Relaxed structures: C2/m SrBi2O4(100) on R-3m RbNdS2(10-14)

3 cells of SrBi2O4(100) on 2 of RbNdS2(10-14), with [010] along [1-210]; the film is strained by −0.1% and −3.3% in the plane and +1.6% along its normal. The learned potential PET-MAD placed the film on the substrate, for up to three pairs of terminations. DFT then relaxed up to 6 Å on each side of the interface, with the rest of the substrate held and the rest of the film rigid, and the same atoms of each slab alone.

The strained slab of C2/m SrBi2O4(100) alone (24 Bi, 48 O and 12 Sr atoms), relaxed in r2SCAN+rVV10:
84
Lattice="4.1958 0 0 0 18.0893 0 0 0 30.24" pbc="T T F"
Bi 4.182 5.32 6.863
Bi 4.182 11.35 6.863
Bi 4.182 17.379 6.863
O 4.182 1.411 7.164
O 4.182 7.441 7.163
O 4.182 13.471 7.163
O 2.084 5.985 7.251
O 2.084 12.014 7.251
O 2.085 18.044 7.251
Bi 2.084 2.146 7.38
Bi 2.084 8.176 7.38
Bi 2.084 14.205 7.38
O 4.182 4.549 8.75
O 4.182 10.579 8.75
O 4.182 16.608 8.75
O 2.084 2.017 9.385
O 2.084 8.047 9.385
O 2.084 14.077 9.385
Sr 2.084 5.632 9.949
Sr 2.084 11.662 9.949
Sr 2.084 17.691 9.949
Sr 4.181 2.784 10.572
Sr 4.181 8.813 10.572
Sr 4.181 14.843 10.572
O 4.183 0.373 11.161
O 4.183 6.403 11.161
O 4.183 12.432 11.161
O 2.082 3.833 11.726
O 2.082 9.863 11.726
O 2.082 15.893 11.726
Bi 4.184 0.272 13.174
Bi 4.184 6.302 13.174
Bi 4.184 12.332 13.174
O 4.182 2.446 13.329
O 4.182 8.476 13.329
O 4.182 14.506 13.329
O 2.086 1 13.408
O 2.086 7.029 13.408
O 2.086 13.059 13.408
Bi 2.085 3.141 13.656
Bi 2.085 9.171 13.656
Bi 2.085 15.201 13.656
Bi 2.086 5.972 16.585
Bi 2.086 12.001 16.585
Bi 2.086 18.031 16.585
O 2.082 2.083 16.827
O 2.082 8.113 16.827
O 2.082 14.143 16.827
O 4.183 0.638 16.912
O 4.183 6.668 16.912
O 4.183 12.698 16.912
Bi 4.181 2.81 17.062
Bi 4.181 8.84 17.062
Bi 4.181 14.87 17.062
O 2.086 5.277 18.512
O 2.086 11.306 18.512
O 2.086 17.336 18.512
O 4.182 2.686 19.078
O 4.182 8.715 19.078
O 4.182 14.745 19.078
Sr 4.184 0.289 19.681
Sr 4.184 6.319 19.681
Sr 4.184 12.349 19.681
Sr 2.084 3.467 20.278
Sr 2.084 9.497 20.278
Sr 2.084 15.527 20.278
O 2.085 1.06 20.878
O 2.085 7.09 20.878
O 2.085 13.12 20.878
O 4.181 4.534 21.454
O 4.181 10.564 21.454
O 4.181 16.594 21.454
Bi 2.085 0.946 22.89
Bi 2.085 6.976 22.89
Bi 2.085 13.006 22.89
O 2.085 3.126 23.013
O 2.085 9.155 23.013
O 2.085 15.185 23.013
O 4.184 1.68 23.084
O 4.184 7.709 23.084
O 4.184 13.739 23.084
Bi 4.183 3.813 23.36
Bi 4.183 9.842 23.36
Bi 4.183 15.872 23.36
